Relaxed surfaces of NiIrGaGe (R3)

Miller indices refer to the conventional cell with roughly a = 6.7 Å, c = 16.6 Å. A slab's termination, or an adsorbate's site, needn't be the most stable one. Unless it was free, the lattice is the bulk crystal's, which may come from another functional.

A (10-11) slab (8 Ga, 8 Ge, 8 Ir and 8 Ni atoms), relaxed in RPBE with the first 22 atoms held:
32
Lattice="6.8817 0 0 -3.4639 5.9463 0 0 0 24.585" pbc="T T F"
Ni 4.315 0.188 6.233
Ir 3.334 4.888 6.2
Ni 1.004 3.476 6.344
Ge 3.406 2.469 6.482
Ga -0.53 1.534 6.617
Ge -1.093 4.591 6.564
Ir 1.785 0.945 7.498
Ga 1.796 4.911 8.079
Ir 4.466 1.452 8.7
Ni 0.035 3.053 8.772
Ir -2.524 4.39 8.827
Ga 0.085 0.716 9.583
Ga 2.362 2.598 9.635
Ge -0.479 5.528 9.594
Ni 1.778 4.867 10.412
Ge -1.6 2.888 10.572
Ni 0.779 2.352 11.513
Ir 3.506 0.954 11.594
Ni -2.528 5.408 11.619
Ge 5.914 0.556 12.391
Ga 2.841 3.524 12.399
Ge 0.117 4.578 12.41
Ir -1.643 2.926 13.015
Ga 1.73 0.988 13.348
Ni 3.48 5.028 14.392
Ir 4.457 0.419 14.511
Ir 0.982 3.404 14.482
Ga 3.462 2.668 15.094
Ga -1.117 4.646 15.182
Ge -0.388 1.497 15.35
Ni 1.835 0.935 15.645
Ge 1.861 4.863 16.408

A (10-11) slab (8 Ga, 8 Ge, 8 Ir and 8 Ni atoms), relaxed in RPBE with the first 21 atoms held:
32
Lattice="6.8817 0 0 -3.4639 5.9463 0 0 0 24.585" pbc="T T F"
Ge 1.863 4.871 5.674
Ni 1.837 0.94 6.438
Ge -0.385 1.503 6.735
Ga -1.113 4.654 6.901
Ga 3.463 2.673 6.987
Ir 4.46 0.425 7.574
Ir 0.987 3.41 7.6
Ni 3.481 5.032 7.691
Ga 1.731 0.99 8.736
Ir -1.646 2.948 9.052
Ge 5.914 0.556 9.694
Ga 2.841 3.524 9.686
Ge 0.117 4.578 9.675
Ir 3.506 0.954 10.491
Ni -2.528 5.408 10.466
Ni 0.779 2.352 10.572
Ge -1.6 2.888 11.513
Ni 1.778 4.867 11.673
Ga 0.085 0.716 12.502
Ga 2.362 2.598 12.45
Ge -0.479 5.528 12.491
Ni 0.053 3.042 13.319
Ir -2.457 4.373 13.27
Ir 4.476 1.445 13.382
Ga 1.82 4.902 14.004
Ir 1.798 0.938 14.588
Ga -0.512 1.528 15.476
Ge -1.066 4.584 15.531
Ge 3.424 2.459 15.605
Ni 1.029 3.467 15.743
Ni 4.338 0.179 15.853
Ir 3.359 4.879 15.882

A (10-11) slab with C added as an adsorbate (1 C, 8 Ga, 8 Ge, 8 Ir and 8 Ni atoms), relaxed in RPBE with the first 21 atoms held:
33
Lattice="3.4178 5.9463 0 -6.8817 0 0 0 0 24.585" pbc="T T F"
Ge 1.863 4.871 5.674
Ni -5.045 0.94 6.438
Ge -0.385 1.503 6.735
Ga -1.113 4.654 6.901
Ga -3.419 2.673 6.987
Ir -2.421 0.425 7.574
Ir 0.987 3.41 7.6
Ni -3.4 5.032 7.691
Ga -5.151 0.99 8.736
Ir -1.646 2.948 9.052
Ge -0.968 0.556 9.694
Ga -4.04 3.524 9.686
Ge 0.117 4.578 9.675
Ir -3.376 0.954 10.491
Ni -2.528 5.408 10.466
Ni 0.779 2.352 10.572
Ge -1.6 2.888 11.513
Ni 1.778 4.867 11.673
Ga 0.085 0.716 12.502
Ga -4.52 2.598 12.45
Ge -0.479 5.528 12.491
Ni 0.069 3.083 13.315
Ir -2.481 4.377 13.255
Ir -2.407 1.43 13.384
Ga 1.827 4.908 14.003
Ir -5.094 0.936 14.643
Ga -0.515 1.603 15.354
Ge -3.398 2.438 15.546
Ge -1.102 4.589 15.501
Ni 0.986 3.553 15.909
Ni -2.482 0.212 15.981
Ir -3.568 4.855 15.99
C 1.756 4.875 17.029
